Relaxed surfaces of Pt2In3 (P-3m1)

Miller indices refer to the conventional cell with roughly a = 4.6 Å, c = 5.6 Å. A slab's termination, or an adsorbate's site, needn't be the most stable one. Unless it was free, the lattice is the bulk crystal's, which may come from another functional.

A (01-11) slab (9 In and 6 Pt atoms), relaxed in RPBE:
15
Lattice="4.6586 0 0 -2.3293 6.9584 0 0 0 23.0017" pbc="T T F"
In 2.329 3.964 7.359
Pt 0 5.499 7.838
In 0 0.144 7.953
Pt 2.329 1.541 8.768
In 0 3.129 9.268
In 0 6.171 10.494
Pt 0 0.802 10.965
In 2.329 2.339 11.501
Pt 0 3.877 12.037
In 2.329 5.466 12.507
In 0 1.549 13.734
Pt 2.329 3.137 14.234
In 0 4.534 15.049
Pt 2.329 6.138 15.164
In 2.329 0.714 15.643

A (01-11) slab with H added as an adsorbate (1 H, 18 In and 12 Pt atoms), relaxed in RPBE with the first 18 atoms held:
31
Lattice="2.3293 6.9584 0 -9.3172 0 0 0 0 23.0017" pbc="T T F"
In -6.988 3.964 6.109
In -2.329 3.964 6.109
Pt -4.659 5.499 6.588
Pt 0 5.499 6.588
In -4.659 0.144 6.703
In 0 0.144 6.703
Pt -6.988 1.541 7.518
Pt -2.329 1.541 7.518
In -4.659 3.129 8.018
In 0 3.129 8.018
In -4.659 6.171 9.244
In 0 6.171 9.244
Pt -4.659 0.802 9.715
Pt 0 0.802 9.715
In -6.988 2.339 10.251
In -2.329 2.339 10.251
Pt -4.659 3.877 10.787
Pt 0 3.877 10.787
In -2.326 5.455 11.244
In -6.989 5.51 11.359
In -4.62 1.539 12.482
In 0.002 1.51 12.486
Pt -6.972 3.097 12.945
Pt -2.295 3.148 13.013
In -4.662 4.54 13.777
In 0.053 4.542 13.784
Pt -2.303 6.131 13.908
Pt -6.961 6.185 14.167
In -6.953 0.737 14.415
In -2.316 0.746 14.44
H -6.931 5.933 15.76

A (01-11) slab with H added as an adsorbate (1 H, 18 In and 12 Pt atoms), relaxed in RPBE with the first 18 atoms held:
31
Lattice="2.3293 6.9584 0 -9.3172 0 0 0 0 23.0017" pbc="T T F"
In -6.988 3.964 6.109
In -2.329 3.964 6.109
Pt -4.659 5.499 6.588
Pt 0 5.499 6.588
In -4.659 0.144 6.703
In 0 0.144 6.703
Pt -6.988 1.541 7.518
Pt -2.329 1.541 7.518
In -4.659 3.129 8.018
In 0 3.129 8.018
In -4.659 6.171 9.244
In 0 6.171 9.244
Pt -4.659 0.802 9.715
Pt 0 0.802 9.715
In -6.988 2.339 10.251
In -2.329 2.339 10.251
Pt -4.659 3.877 10.787
Pt 0 3.877 10.787
In -2.33 5.44 11.242
In -6.983 5.47 11.252
In -4.61 1.488 12.5
In -0.042 1.55 12.495
Pt -6.968 3.037 12.972
Pt -2.349 3.117 13.184
In -4.763 4.553 13.696
In 0.12 4.562 13.665
Pt -6.977 6.192 13.94
Pt -2.311 6.012 13.961
In -6.948 0.682 14.423
In -2.35 0.663 14.498
H -2.315 4.255 14.533
